Relaxed structures: amorphous Hf59Ba28Ge13 oxide

A learned potential made each cell by melting and quenching, and DFT then relaxed it at 0 K.

A cell of the glass, with its volume free (Ba10Ge5Hf22O64), relaxed in r2SCAN+rVV10:
101
Lattice="11.5646 0 0 0 11.5646 0 0 0 11.5646" pbc="T T T"
Hf 4.197 9.816 0.037
O 1.38 2.828 0.15
Hf 8.627 4.74 0.073
O 8.753 0.795 0.38
O 8.19 9.628 0.356
Hf 6.811 1.473 0.542
Hf 2.899 1.659 0.823
O 4.849 2.246 0.791
O 2.651 8.644 0.78
O 2.858 11.233 1.224
O 5.462 8.952 1.411
Ba 9.852 7.535 1.584
O 11.274 10.603 1.616
Hf 9.353 10.971 1.589
Ge 6.982 9.692 1.691
O 8.414 5.437 1.827
O 6.827 11.439 2.044
O 4.705 5.14 2.144
O 0.597 7.99 2.12
Hf 1.44 9.693 2.109
O 6.98 2.357 2.389
Ba 1.981 5.929 2.506
O 3.101 2.609 2.633
Hf 5.057 3.159 2.697
O 11.535 4.366 2.831
O 8.353 9.422 2.817
O 9.21 0.672 3.115
O 0.621 1.344 3.482
O 4.111 7.906 3.64
Hf 5.312 6.245 3.833
Ge 0.305 3.064 3.863
Hf 7.266 0.883 4.019
Ba 8.608 4.485 4.102
O 1.931 9.494 4.093
O 9.795 6.82 4.21
O 5.303 1.804 4.334
O 5.912 4.262 4.259
Hf 10.6 0.497 4.585
O 10.386 2.635 4.842
O 6.876 6.917 4.777
O 6.613 10.753 4.794
Ge 3.504 8.957 4.862
O 11.108 10.16 4.929
O 1.037 6.877 5.027
Ba 2.813 1.276 5.063
O 3.978 10.587 5.217
O 1.259 3.456 5.356
Ge 10.932 6.494 5.444
Ba 8.562 8.928 5.438
O 8.86 0.133 5.533
O 7.645 2.279 5.539
O 4.451 6.017 5.539
Hf 0.792 8.901 5.853
Hf 5.833 3.148 6
O 10.629 4.993 6.319
O 0.038 0.992 6.442
O 2.777 8.414 6.409
Hf 5.582 10.629 6.467
O 10.84 7.833 6.665
Hf 11.299 3.09 6.795
Hf 6.132 6.639 6.767
O 5.353 8.653 6.759
O 4.06 3.386 6.915
O 6.765 4.673 6.935
Ba 2.467 5.58 7.015
O 5.985 1.14 7.052
Hf 8.203 0.971 7.25
O 1.063 10.186 7.448
O 7.835 7.291 7.527
O 2.621 1.267 7.656
O 9.57 2.466 7.651
Ge 11.336 11.368 7.743
O 7.094 10.637 7.859
O 9.673 11.043 7.98
Ba 8.896 5.158 8.316
O 4.771 6.611 8.302
O 4.319 10.676 8.291
O 0.525 3.708 8.536
Hf 3.946 8.45 8.469
Hf 3.57 2.688 8.739
O 2.231 7.438 8.932
Hf 2.366 11.405 8.996
Hf 5.94 0.401 9.167
O 0.413 0.361 9.284
O 7.763 1.089 9.312
O 5.33 2.279 9.407
Ba 8.676 8.901 9.426
O 2.929 4.298 9.696
O 2.646 9.711 10.072
Ba 10.123 1.84 10.223
O 3.045 1.16 10.299
O 4.911 8.503 10.255
Hf 1.01 4.324 10.506
O 7.83 6.111 10.537
O 11.133 8.329 10.587
Hf 1.431 7.954 10.695
O 10.47 4.446 10.817
Ba 5.139 5.808 10.778
O 5.624 11.371 11.105
O 7.511 3.183 11.307
O 1.459 6.043 11.393

A cell of the glass, with its volume free (Ba11Ge5Hf22O65), relaxed in r2SCAN+rVV10:
103
Lattice="11.6117 0 0 0 11.6117 0 0 0 11.6117" pbc="T T T"
Ge 5.599 0.445 0.041
O 8.808 4.46 0.063
O 2.319 10.125 0.16
Hf 10.355 1.106 0.323
O 6.532 10.647 0.397
Ba 2.178 1.181 0.511
Hf 0.169 4.432 0.768
O 5.836 4.486 0.807
Hf 7.466 3.282 0.907
O 8.803 9.01 0.855
Hf 3.816 4.594 1.006
O 11.492 2.518 1.236
O 4.504 0.361 1.447
Ba 4.304 8.946 1.371
O 8.661 1.626 1.537
O 6.477 7.258 1.496
O 10.827 5.892 1.734
Hf 8.298 11.077 1.66
Ba 11.327 8.512 1.82
O 2.016 7.692 1.858
O 10.31 11.146 1.879
O 3.694 2.877 1.993
Ge 7.805 8.169 2.068
O 1.656 4.829 2.222
O 4.02 5.858 2.457
O 6.467 2.523 2.69
O 8.502 4.089 2.839
O 7.248 9.643 2.877
Hf 4.816 1.603 3.048
O 8.719 7.204 3.206
Hf 9.82 5.51 3.402
Hf 2.429 6.725 3.427
Ge 1.364 3.772 3.618
Ba 6.2 5.419 3.582
O 8.246 0.265 3.685
O 1.647 2.071 3.874
Hf 8.276 2.262 3.915
O 3.868 8.131 3.89
O 11.297 4.174 3.96
O 0.349 7.267 4.121
O 5.548 0.043 4.291
Ba 10.876 11.402 4.56
O 2.465 4.663 4.687
O 4.228 2.256 4.874
Hf 7.304 10.322 4.9
O 9.843 2.289 5.144
O 9.101 9.727 5.289
O 6.963 2.574 5.381
O 9.256 5.347 5.374
Hf 4.515 7.906 5.714
O 6.372 8.71 5.716
O 1.103 9.388 5.7
Hf 2.421 2.079 5.832
O 5.153 6.085 5.799
O 2.441 7.032 5.893
Ge 0.676 7.596 5.868
Hf 5.655 1.181 6.033
O 1.263 0.482 6.137
Hf 10.606 3.994 6.084
O 0.254 5.724 6.224
O 0.91 3.276 6.421
O 6.95 11.387 6.62
Hf 2.158 5.12 6.728
Ba 8.839 7.705 6.807
Hf 2.309 10.491 6.846
O 3.697 0.61 6.959
O 3.866 9.265 7.078
O 3.248 3.374 7.347
O 11.484 7.876 7.471
Ba 5.847 4.462 7.595
O 5.759 1.919 7.928
O 10.02 3.417 7.893
O 3.604 5.9 8.303
Ba 11.513 1.197 8.417
O 1.2 5.27 8.565
Ba 5.809 9.924 8.659
O 1.744 10.736 8.674
O 9.73 10.85 8.665
Hf 3.974 1.716 8.84
Ba 8.032 1.355 8.903
O 9.685 6.246 8.957
Hf 11.568 6.812 9.218
O 7.643 4.195 9.29
O 7.917 8.696 9.415
O 2.077 2.144 9.461
Hf 2.521 4.163 9.692
Hf 9.538 4.306 9.705
Ge 3.448 7.05 9.657
O 1.875 7.874 9.685
O 4.365 3.407 9.82
O 4.836 7.997 10.021
O 4.575 0.311 10.195
Hf 9.357 9.757 10.186
Hf 1.156 9.826 10.327
O 10.038 2.34 10.378
O 11.075 8.565 10.427
O 11.38 5.208 10.614
Ba 7.039 6.493 10.716
O 3.346 5.799 10.928
O 0.041 11.477 10.911
O 8.842 11.439 11.227
O 6.577 1.859 11.333
O 2.015 3.806 11.588

A cell of the glass, with its volume free (Ba10Ge5Hf22O64), relaxed in r2SCAN+rVV10:
101
Lattice="11.5366 0 0 0 11.5366 0 0 0 11.5366" pbc="T T T"
O 6.81 1.06 0.026
O 2.696 8.493 0.008
O 11.474 4.622 0.116
Ba 0.924 10.382 0.284
O 0.701 2.037 0.544
O 7.347 7.009 0.546
O 2.756 3.784 0.629
O 3.291 0.557 1.306
Hf 4.6 4.302 1.472
Ge 6.469 1.256 1.73
Hf 0.995 3.922 1.709
O 9.983 11.384 1.729
Hf 9.862 1.804 1.788
O 5.25 2.46 2.051
Ge 7.553 6.122 2.102
Ba 4.082 8.204 2.131
O 6.471 4.787 2.213
O 9.235 5.952 2.35
O 7.99 1.892 2.43
O 10.705 8.771 2.391
Ba 8.028 9.47 2.414
O 3.769 5.57 2.637
O 1.208 11.065 2.735
O 6.21 11.323 2.652
O 10.943 3.111 2.87
O 1.914 2.546 3.004
O 1.202 5.374 3.066
Hf 2.778 0.627 3.252
O 6.84 7.274 3.256
Hf 11.001 10.465 3.394
O 3.701 10.355 3.79
Ba 10.952 6.843 4.078
Ba 6.836 3.277 4.31
O 10.787 0.82 4.497
O 4.479 1.404 4.514
Hf 2.787 5.508 4.454
Hf 0.492 2.533 4.609
O 4.16 7.23 4.646
Hf 5.372 11.091 4.632
O 9.209 10.185 4.674
O 6.487 9.342 4.789
O 1.961 1.178 5.13
O 0.24 9.821 5.142
Hf 6.067 7.313 5.154
O 4.357 4.365 5.258
O 1.941 3.782 5.456
O 1.602 6.695 5.496
O 6.973 0.224 5.74
O 10.868 4.022 5.737
O 6.792 5.472 5.73
Hf 3.448 2.471 5.988
Ba 2.531 9.121 6.08
Hf 8.021 9.93 6.242
Hf 10.766 11.182 6.282
O 8.601 2.907 6.549
O 4.596 10.696 6.48
O 7.498 7.927 6.642
O 5.791 2.798 6.752
O 11.453 1.662 6.878
Ge 10.281 2.983 7.049
Hf 5.297 4.774 7.04
O 9.867 9.328 7.118
Ba 8.999 5.849 7.217
O 5.162 6.965 7.198
O 8.93 0.096 7.272
Hf 7.291 1.505 7.289
O 3.052 1.445 7.599
O 3.476 4.176 7.728
Ba 1.126 5.458 7.694
O 0.612 10.734 7.736
Ge 6.363 7.839 8.249
O 6.587 9.644 8.18
Ge 5.075 10.734 8.162
Hf 1.392 0.919 8.525
O 1.635 8.23 8.5
Hf 11.231 8.793 8.535
O 10.532 3.811 8.59
O 5.926 0.641 8.66
O 10.688 6.924 8.711
O 3.862 9.81 8.943
O 7.949 2.17 9.069
O 5.661 4.486 9.095
O 7.569 6.774 9.065
O 11.185 1.158 9.568
O 1.759 3.01 9.689
O 2.735 6.042 9.674
Hf 3.526 4.266 9.771
O 5.295 7.598 9.757
Hf 3.214 8.02 9.761
Ba 9.004 11.504 10.088
O 2.257 0.301 10.173
Hf 6.501 2.634 10.279
O 10.622 9.335 10.294
Hf 11.198 2.962 10.437
Hf 6.455 5.928 10.568
O 4.468 2.597 10.678
O 7.275 4.2 11.148
Hf 2.701 1.756 11.444
O 4.691 5.428 11.376
Ba 10.217 6.861 11.435
O 9.591 2.304 11.478

A cell of the glass, with its volume free (Ba11Ge4Hf22O63), relaxed in r2SCAN+rVV10:
100
Lattice="11.4103 0 0 0 11.4103 0 0 0 11.4103" pbc="T T T"
O 0.016 2.078 0.052
O 5.247 3.28 0.068
O 6.907 11.079 0.145
Hf 3.148 9.627 0.215
Hf 11.342 10.138 0.157
O 9.672 11.259 0.186
O 4.96 8.717 0.357
O 1.486 8.542 0.546
O 2.896 2.277 0.633
O 1.659 11.282 0.672
Hf 6.287 6.738 0.777
O 7.648 5.398 1.04
Hf 8.146 0.954 1.24
Ba 9.897 6.697 1.169
O 4.583 0.257 1.382
Ge 4.959 2.103 1.351
O 11.227 4.237 1.433
O 7.417 8.355 1.428
Hf 6.134 9.956 1.686
Ge 11.112 2.52 1.785
O 6.648 2.116 1.918
O 11.042 9.577 2.108
O 2.884 9.892 2.274
Hf 2.678 0.725 2.357
O 9.596 1.916 2.357
O 5.215 6.391 2.427
O 7.513 11.044 2.683
O 1.009 1.954 2.802
Hf 1.334 8.693 2.826
O 4.102 2.396 2.893
O 0.237 6.895 3.155
Ba 6.976 4.212 3.349
Ba 2.584 4.495 3.362
O 5.433 9.334 3.468
Ba 8.991 9.391 3.772
Hf 4.926 7.462 4.016
O 2.886 7.641 4.02
O 2.711 0.395 4.228
O 8.847 5.655 4.378
O 0.951 9.391 4.67
Ba 5.099 0.346 4.846
O 4.676 5.571 4.828
Hf 10.721 6.236 4.771
Ba 0.445 0.765 5.202
O 6.57 7.589 5.317
O 7.18 2.035 5.368
O 0.32 4.602 5.463
O 9.644 7.707 5.619
O 9.604 10.895 5.723
Hf 2.251 8.403 5.87
O 2.772 4.222 6.198
O 0.673 7.044 6.173
O 9.809 2.193 6.333
Hf 8.156 6.461 6.284
O 4.151 9.197 6.343
Hf 8.449 0.748 6.65
O 6.728 4.835 6.579
O 6.85 10.74 6.591
O 4.86 3.008 6.688
Ge 6.621 3.059 6.672
Ge 1.552 5.473 6.657
Hf 4.573 5.265 6.785
O 2.942 6.654 6.9
Hf 6.218 8.873 6.932
O 1.067 2.35 7.12
O 9.448 5.197 7.145
Hf 10.797 3.599 7.277
O 3.465 0.577 7.447
Ba 10.478 9.282 7.47
O 1.707 9.449 7.533
O 7.929 8.04 7.607
Hf 2.952 2.616 7.725
O 5.373 6.915 7.769
O 7.417 2.367 8.045
O 0.758 5.03 8.147
Hf 3.445 10.147 8.22
O 9.04 0.115 8.524
O 3.826 4.519 8.6
O 5.444 9.475 8.758
O 10.366 3.055 9.195
Ba 5.948 0.875 9.556
O 3.8 2.102 9.554
O 1.689 3.021 9.601
Ba 1.059 7.171 9.615
Hf 4.958 7.468 9.624
O 3.204 8.508 9.736
O 0.338 0.063 9.848
Ba 8.027 4.49 9.871
Hf 9.972 1.194 9.956
Ba 8.098 9.33 10.117
O 3.294 11.017 10.095
O 6.846 7.187 10.259
O 10.563 8.759 10.405
Hf 2.047 1.218 10.515
Hf 3.57 4.039 10.525
O 10.412 5.554 10.462
Hf 0.264 4.091 10.715
O 8.37 2.017 10.88
O 4.659 5.912 10.896
O 1.939 5.108 11.136

A cell of the glass, with its volume free (Ba10Ge5Hf22O64), relaxed in r2SCAN+rVV10:
101
Lattice="11.6541 0 0 0 11.6541 0 0 0 11.6541" pbc="T T T"
O 0.8 5.515 0.146
Hf 11.146 7.187 0.086
O 4.493 1.964 0.442
Hf 4.804 5.697 0.567
O 7.741 8.742 0.588
O 3.093 4.398 0.668
Ba 2.672 11.436 0.704
O 3.005 9.067 0.926
O 7.12 0.475 0.96
O 0.047 0.452 1.234
Ba 9.699 10.409 1.217
Hf 6.358 2.415 1.273
Hf 8.055 6.777 1.331
O 5.814 7.29 1.438
O 1.23 3.285 1.732
O 5.449 4.22 1.844
O 0.872 7.469 1.848
O 9.965 7.57 1.818
O 3.297 6.508 1.861
Hf 1.615 5.354 2.036
O 8.672 4.966 2.132
Hf 3.519 2.983 2.155
Hf 0.438 1.686 2.592
Hf 2.654 8.381 2.707
O 5.161 1.834 2.896
O 7.628 2.444 2.869
O 2.429 1.407 2.969
Ba 5.887 9.493 3.15
O 7.655 7.283 3.39
Hf 11.195 7.573 3.417
O 3.033 10.372 3.382
O 2.952 4.343 3.497
Hf 8.952 3.717 3.574
O 0.234 5.612 3.574
O 10.684 2.686 3.718
O 10.543 9.519 3.774
O 4.054 7.86 4.043
Ba 5.191 5.63 4.235
O 0.299 0.429 4.34
O 1.168 8.445 4.321
Hf 6.504 1.596 4.459
Hf 2.738 0.236 4.639
O 7.284 11.312 4.582
Ge 8.252 6.694 4.902
O 8.305 4.937 5.029
O 4.638 0.565 5.116
O 8.499 2.185 5.206
O 9.965 7.133 5.236
Hf 0.022 10.117 5.299
Hf 10.326 1.333 5.43
O 5.714 3.136 5.485
Ba 1.12 4.119 5.527
O 5.55 9.568 5.911
O 2.625 1.991 6.045
O 7.113 7.185 6.062
O 1.838 10.77 6.061
Ge 6.693 10.899 6.215
Ba 3.012 8.454 6.272
O 10.409 11.242 6.419
Hf 4.509 1.974 6.71
O 11.137 2.452 6.691
O 6.443 0.929 6.777
O 11.55 8.679 6.878
Ge 10.56 7.248 6.966
O 11.416 5.706 7.177
O 4.747 6.782 7.331
O 7.546 9.983 7.443
Ba 7.804 3.344 7.485
Hf 6.234 8.27 7.497
O 9.227 7.403 8.059
O 4.803 3.468 8.158
Ba 1.311 1.119 8.327
O 4.592 9.22 8.328
O 3.99 0.961 8.379
O 6.766 5.404 8.589
Ge 11.12 5.183 8.918
Hf 4.745 5.473 8.869
Ba 9.723 9.915 8.856
O 9.424 4.779 8.992
O 2.698 5.458 9.197
O 0.391 3.771 9.34
O 7.073 8.098 9.414
Hf 4.429 10.833 9.364
Hf 8.167 6.288 9.639
O 11.556 6.7 9.675
O 5.915 0.602 9.837
O 2.539 10.768 9.817
Hf 4.709 2.392 10.037
O 2.689 2.455 10.186
O 8.826 0.073 10.339
Ba 2.29 8.204 10.275
O 4.601 6.944 10.518
Hf 1.957 4.276 10.554
O 4.904 4.317 10.601
Ge 7.356 0.744 10.874
O 6.982 2.545 10.941
O 11.254 9.016 11.143
O 5.12 10.024 11.068
Hf 6.076 8.321 11.214
O 6.939 6.073 11.336
O 9.347 6.496 11.297

A cell of the glass, with its volume free (Ba10Ge5Hf21O62), relaxed in r2SCAN+rVV10:
98
Lattice="11.271 0 0 0 11.271 0 0 0 11.271" pbc="T T T"
Ge 4.819 5.979 0.016
Hf 0.321 11.155 0.277
Hf 9.085 8.87 0.531
Ba 3.219 9.567 0.494
Hf 6.36 10.636 0.683
O 7.069 1.331 0.958
O 2.585 7.231 1.046
Hf 9.016 0.999 1.212
O 9.096 3.097 1.171
O 7.944 6.991 1.176
O 4.766 0.647 1.355
Ba 2.282 2.95 1.531
Hf 8.039 4.954 1.531
O 10.389 7.814 1.61
O 9.994 10.524 1.608
O 6.146 3.798 1.671
O 5.148 6.497 1.703
O 11.176 1.529 1.826
O 7.626 9.427 1.845
O 5.262 9.311 2.039
O 1.342 10.644 1.951
Hf 5.926 1.937 2.59
Ge 2.689 6.834 2.716
Hf 6.793 7.688 2.656
O 9.537 5.026 2.916
O 3.212 5.165 2.98
Hf 10.357 3.129 3.1
O 6.945 5.703 3.236
O 0.865 3.716 3.328
Hf 5.145 4.763 3.299
O 1.04 6.795 3.314
Hf 11.176 11.121 3.312
O 9.229 1.096 3.364
O 4.341 2.825 3.416
O 6.543 0.204 3.561
Hf 10.458 7.515 3.569
Ge 5.345 10.19 3.576
O 7.126 2.954 3.906
O 8.44 7.655 3.907
O 3.598 7.65 3.975
O 10.689 9.379 4.149
O 3.799 10.457 4.317
O 5.952 8.837 4.585
O 0.641 0.961 4.758
Hf 8.065 1.671 5.135
O 9.894 3.003 5.078
Ba 3.112 1.481 5.336
O 5.185 5.171 5.339
Ba 1.661 5.279 5.331
Ba 8.344 5.288 5.379
Hf 3.927 8.784 5.611
Ba 8.372 9.511 5.609
O 10.644 6.648 5.654
O 6.333 0.88 6.095
O 9.38 0.622 6.286
O 2.252 8.097 6.398
Hf 11.09 1.899 6.497
O 1.438 3.07 6.483
O 7.902 3.1 6.597
O 3.904 10.414 7.005
Hf 5.123 5.546 7.25
O 4.69 7.725 7.307
Ge 10.573 7.124 7.388
O 1.01 0.479 7.536
O 9.923 8.702 7.49
Hf 5.62 0.141 7.719
O 3.24 5.491 7.802
O 6.719 9.737 7.794
Ge 7.197 2.935 8.123
O 5.618 3.766 8.086
O 6.734 6.442 8.12
O 9.485 5.952 8.159
Hf 2.687 7.468 8.19
O 0.79 6.766 8.335
O 10.594 2.654 8.416
Hf 2.485 11.037 8.548
O 3.999 1.147 8.614
Ba 9.395 10.858 8.74
O 6.929 1.333 8.805
Ba 2.109 3.342 8.878
Hf 6.108 8.312 9.045
O 2.506 9.148 9.231
O 8.097 3.743 9.395
Hf 8.096 5.928 9.619
O 4.528 7.23 10.01
O 7.894 7.985 10.008
Hf 10.059 3.239 10.277
O 5.548 9.898 10.283
O 1.887 0.41 10.404
Ba 5.4 2.708 10.6
O 10.798 9.528 10.67
O 10.156 1.231 10.76
O 0.541 3.86 10.819
O 6.463 5.373 10.812
O 9.35 5.226 11.044
O 3.709 4.642 11.068
Ba 0.466 6.482 11.147
O 8.196 10.705 11.078
